Relaxed structures: bilayer FeCoTe4

The layers stand free in vacuum.

The bilayer (2 Co, 2 Fe and 8 Te atoms), relaxed in r2SCAN+rVV10:
12
Lattice="3.6906 0 0 0 6.576 0 0 0 22.68" pbc="T T F"
Te 0 1.964 7.026
Te 1.845 5.415 7.087
Fe 1.845 3.167 8.426
Co 0 6.46 8.519
Te 1.845 0.962 9.865
Te 0 4.327 9.851
Te 0 2.29 12.829
Te 1.845 5.655 12.815
Co 0 0.157 14.161
Fe 1.845 3.45 14.254
Te 1.845 1.202 15.593
Te 0 4.653 15.654

One layer alone (1 Co, 1 Fe and 4 Te atoms), relaxed in r2SCAN+rVV10:
6
Lattice="3.6906 0 0 0 6.576 0 0 0 22.68" pbc="T T F"
Te 0 2.263 12.767
Te 1.845 5.685 12.784
Co 0 0.16 14.216
Fe 1.845 3.449 14.219
Te 1.845 1.212 15.65
Te 0 4.637 15.67
